Relaxed surfaces of MgF2 (P2/m)

Miller indices refer to the conventional cell with roughly a = 4.5 Å, b = 3.1 Å, c = 29.1 Å, beta = 93.2°. A slab's termination, or an adsorbate's site, needn't be the most stable one. Unless it was free, the lattice is the bulk crystal's, which may come from another functional.

A (10-6) slab (96 F and 48 Mg atoms), relaxed in r2SCAN+rVV10 with the first 53 atoms held:
144
Lattice="3.0743 0 0 0 38.5023 0 0 0 27.8085" pbc="T T F"
F 1.537 11.71 11.509
F 0 34.299 11.526
Mg 1.537 19.762 11.585
F 1.537 27.809 11.662
F 0 20.97 12.003
F 0 5.04 12.059
Mg 1.537 6.316 12.134
F 1.537 14.488 12.133
Mg 0 29.018 12.079
F 0 37.167 12.157
Mg 0 3.107 12.314
F 0 7.549 12.47
Mg 0 15.697 12.548
F 1.537 30.228 12.495
Mg 1.537 38.4 12.494
F 0 1.173 12.569
F 0 23.745 12.625
F 1.537 16.906 12.966
Mg 1.537 24.954 13.043
F 0 10.417 13.102
F 1.537 33.005 13.118
Mg 1.537 11.627 13.515
F 0 26.163 13.461
Mg 0 34.219 13.528
F 1.537 3.356 13.569
F 1.537 19.681 13.588
F 0 12.837 13.929
F 1.537 35.439 13.879
Mg 0 20.89 14.006
F 1.537 6.341 14.134
F 0 28.943 14.083
F 1.537 22.099 14.425
F 1.537 38.425 14.443
Mg 0 7.561 14.485
Mg 1.537 30.153 14.498
F 0 15.617 14.551
F 1.537 8.775 14.894
F 0 31.363 14.911
Mg 1.537 16.826 14.969
F 1.537 24.874 15.047
F 0 2.105 15.443
F 0 18.035 15.388
Mg 1.537 3.38 15.518
F 1.537 11.552 15.518
Mg 0 26.083 15.464
F 0 34.231 15.542
Mg 0 0.171 15.699
F 0 4.613 15.855
Mg 0 12.762 15.933
F 1.537 27.292 15.879
Mg 1.537 35.465 15.879
F 0 20.81 16.01
F 0 36.74 15.954
F 1.537 24.865 6.164
Mg 0 24.556 7.106
F 1.537 11.301 7.377
F 0 22.618 7.448
F 0 34.161 7.35
F 1.537 6.223 7.647
F 0 20.229 7.744
F 1.537 31.402 7.887
F 1.537 13.755 8.036
Mg 0 12.47 8.07
Mg 1.537 35.269 8.093
F 0 36.565 8.101
Mg 1.537 21.479 8.2
F 0 8.464 8.297
Mg 0 32.367 8.442
Mg 1.537 9.571 8.607
F 1.537 17.714 8.58
F 0 27.367 8.647
F 0 1.884 8.682
Mg 0 6.274 8.767
F 0 24.793 8.898
Mg 0 18.682 9.043
Mg 1.537 2.958 9.104
F 0 4.312 9.073
F 0 10.816 9.239
F 1.537 33.555 9.208
Mg 1.537 28.083 9.554
F 1.537 20.082 9.674
F 0 13.259 9.933
F 1.537 22.677 9.862
F 1.537 35.946 9.979
Mg 1.537 14.453 10.116
Mg 0 37.182 10.117
F 1.537 6.541 10.163
F 0 29.265 10.15
F 0 15.717 10.469
Mg 0 23.885 10.54
F 0 31.987 10.492
F 1.537 38.4 10.452
F 1.537 9.336 10.604
F 1.537 2.908 11.047
F 0 18.588 11.068
F 1.537 25.023 11.094
Mg 1.537 33.099 11.115
Mg 0 10.44 11.177
F 0 7.448 16.427
Mg 1.537 22.031 16.418
F 1.537 13.911 16.486
F 1.537 30.183 16.485
Mg 0 31.429 16.819
F 1.537 0.302 16.984
Mg 1.537 8.457 17.039
F 1.537 16.716 17.011
F 0 23.15 17.061
Mg 0 17.947 17.405
F 1.537 32.563 17.383
F 1.537 3.011 17.483
F 1.537 19.161 17.554
F 0 26.15 17.581
F 0 9.693 17.737
F 0 12.348 17.842
Mg 1.537 27.41 17.881
F 1.537 35.399 17.873
F 0 28.627 18.062
F 1.537 21.547 18.322
Mg 0 3.74 18.535
Mg 1.537 13.713 18.507
F 1.537 7.449 18.664
F 0 31.094 18.756
Mg 1.537 0.511 18.881
F 0 14.689 18.979
Mg 0 22.729 19.12
F 0 37.729 19.075
F 0 1.723 19.258
Mg 0 10.905 19.322
Mg 0 35.67 19.27
F 0 18.511 19.414
Mg 1.537 19.828 19.438
Mg 1.537 32.333 19.384
F 1.537 4.47 19.451
F 1.537 23.636 19.733
F 0 33.468 19.686
F 1.537 12.152 19.782
Mg 0 29.427 19.924
F 1.537 28.161 19.975
F 1.537 9.753 20.07
F 0 20.906 20.182
Mg 1.537 7.822 20.438
F 1.537 35.75 20.379
F 1.537 30.624 20.612
F 0 7.559 21.399

A (10-3) slab (120 F and 60 Mg atoms), relaxed in r2SCAN+rVV10:
180
Lattice="3.0743 0 0 0 31.3842 0 0 0 34.7908" pbc="T T F"
F 0 14.685 7.429
F 0 24.936 7.525
F 1.537 9.988 7.7
F 0 19.732 7.65
F 0 22.46 7.687
F 0 17.282 7.811
Mg 1.537 13.52 7.878
F 0 12.316 7.969
Mg 1.537 23.709 8.004
Mg 1.537 18.541 8.122
F 1.537 6.189 8.66
Mg 0 10.427 8.718
F 1.537 27.372 8.776
F 1.537 1.001 8.93
F 1.537 3.724 8.914
Mg 0 26.201 9.13
F 1.537 29.943 9.146
Mg 0 4.983 9.187
Mg 0 15.885 9.329
Mg 0 21.064 9.307
Mg 0 31.191 9.424
F 1.537 14.644 9.466
F 1.537 24.984 9.544
F 1.537 19.868 9.608
F 1.537 22.406 9.616
F 0 8.693 9.68
F 1.537 17.198 9.748
F 1.537 11.218 9.939
Mg 1.537 7.534 10.193
Mg 1.537 2.352 10.549
F 0 6.349 10.653
Mg 1.537 28.526 10.664
F 0 3.698 10.841
F 0 27.304 10.808
F 0 1.158 10.887
F 0 29.872 11.083
F 0 16.016 11.403
F 0 21.422 11.381
F 0 13.165 11.634
Mg 1.537 22.652 11.613
F 0 23.943 11.583
Mg 1.537 11.863 11.769
Mg 1.537 17.222 11.792
F 0 18.515 11.759
F 1.537 8.341 11.996
F 0 10.682 12.221
F 1.537 2.702 12.644
F 1.537 5.206 12.698
Mg 0 3.931 12.836
F 1.537 28.745 12.79
Mg 0 8.936 13.109
Mg 0 29.97 13.099
F 1.537 31.255 13.134
F 1.537 25.879 13.321
Mg 0 24.607 13.431
Mg 0 13.928 13.511
F 1.537 23.314 13.497
F 1.537 12.693 13.624
F 1.537 15.27 13.553
Mg 0 19.232 13.596
F 1.537 20.524 13.563
F 1.537 17.948 13.672
F 0 7.218 14.062
F 1.537 9.587 14.234
Mg 1.537 6.006 14.477
F 0 4.72 14.675
Mg 1.537 0.512 15.002
F 0 1.8 14.979
F 0 30.6 15.039
F 0 27.909 15.139
Mg 1.537 26.613 15.175
F 0 25.34 15.283
F 0 14.469 15.454
F 0 19.855 15.494
Mg 1.537 21.128 15.485
F 0 22.405 15.495
Mg 1.537 15.733 15.581
F 0 16.998 15.72
F 0 11.501 15.98
Mg 1.537 10.217 16.073
F 1.537 6.646 16.3
F 0 9 16.461
F 1.537 3.656 16.837
F 1.537 1.118 16.924
Mg 0 2.406 16.904
F 1.537 27.23 17.071
Mg 0 28.512 17.1
F 1.537 29.774 17.226
Mg 0 7.28 17.395
F 1.537 21.693 17.398
Mg 0 22.972 17.395
F 1.537 24.252 17.393
F 1.537 16.171 17.565
Mg 0 17.433 17.691
F 1.537 18.715 17.719
Mg 0 12.155 17.887
F 1.537 13.442 17.867
F 1.537 10.904 17.954
F 0 5.561 18.33
F 1.537 7.915 18.49
Mg 1.537 4.344 18.717
F 0 3.06 18.81
F 0 28.947 19.07
Mg 1.537 30.212 19.21
F 0 0.092 19.336
F 0 23.54 19.295
Mg 1.537 24.816 19.305
F 0 26.09 19.297
F 0 20.605 19.508
Mg 1.537 19.332 19.615
F 0 18.035 19.651
F 0 12.761 19.811
Mg 1.537 14.048 19.789
F 0 15.345 19.752
F 0 9.84 20.116
Mg 1.537 8.554 20.314
F 1.537 4.974 20.557
F 0 7.342 20.729
F 1.537 27.996 21.118
F 1.537 1.867 21.167
F 1.537 25.42 21.228
Mg 0 26.713 21.195
F 1.537 30.675 21.238
Mg 0 0.632 21.28
F 1.537 22.631 21.294
Mg 0 21.338 21.359
F 1.537 20.066 21.47
Mg 0 5.625 21.682
F 1.537 14.69 21.657
Mg 0 15.975 21.691
Mg 0 10.63 21.955
F 1.537 17.2 22.001
F 1.537 9.354 22.092
F 1.537 11.859 22.146
F 0 3.878 22.57
F 1.537 6.22 22.795
Mg 1.537 2.698 23.022
F 0 27.429 23.032
Mg 1.537 28.723 22.999
F 0 1.395 23.157
F 0 22.001 23.207
Mg 1.537 23.293 23.177
F 0 24.523 23.41
F 0 29.929 23.388
F 0 16.073 23.708
F 0 10.863 23.949
F 0 13.403 23.903
F 0 18.64 23.983
F 0 8.211 24.138
Mg 1.537 17.419 24.127
Mg 1.537 12.209 24.242
Mg 1.537 7.027 24.597
F 1.537 3.343 24.852
F 1.537 28.747 25.042
F 0 5.867 25.111
F 1.537 20.961 25.247
F 1.537 23.539 25.175
F 1.537 26.076 25.183
F 1.537 31.301 25.324
Mg 0 14.754 25.367
Mg 0 24.88 25.484
Mg 0 30.06 25.462
Mg 0 9.578 25.604
F 1.537 16.002 25.645
Mg 0 19.744 25.661
F 1.537 10.836 25.877
F 1.537 13.559 25.86
F 1.537 18.573 26.015
Mg 0 4.133 26.073
F 1.537 8.371 26.131
Mg 1.537 27.404 26.669
F 0 2.245 26.822
Mg 1.537 22.235 26.787
Mg 1.537 1.04 26.913
F 0 28.663 26.98
F 1.537 4.572 27.091
F 0 23.485 27.104
F 0 26.213 27.141
F 0 21.009 27.266
F 0 31.26 27.362
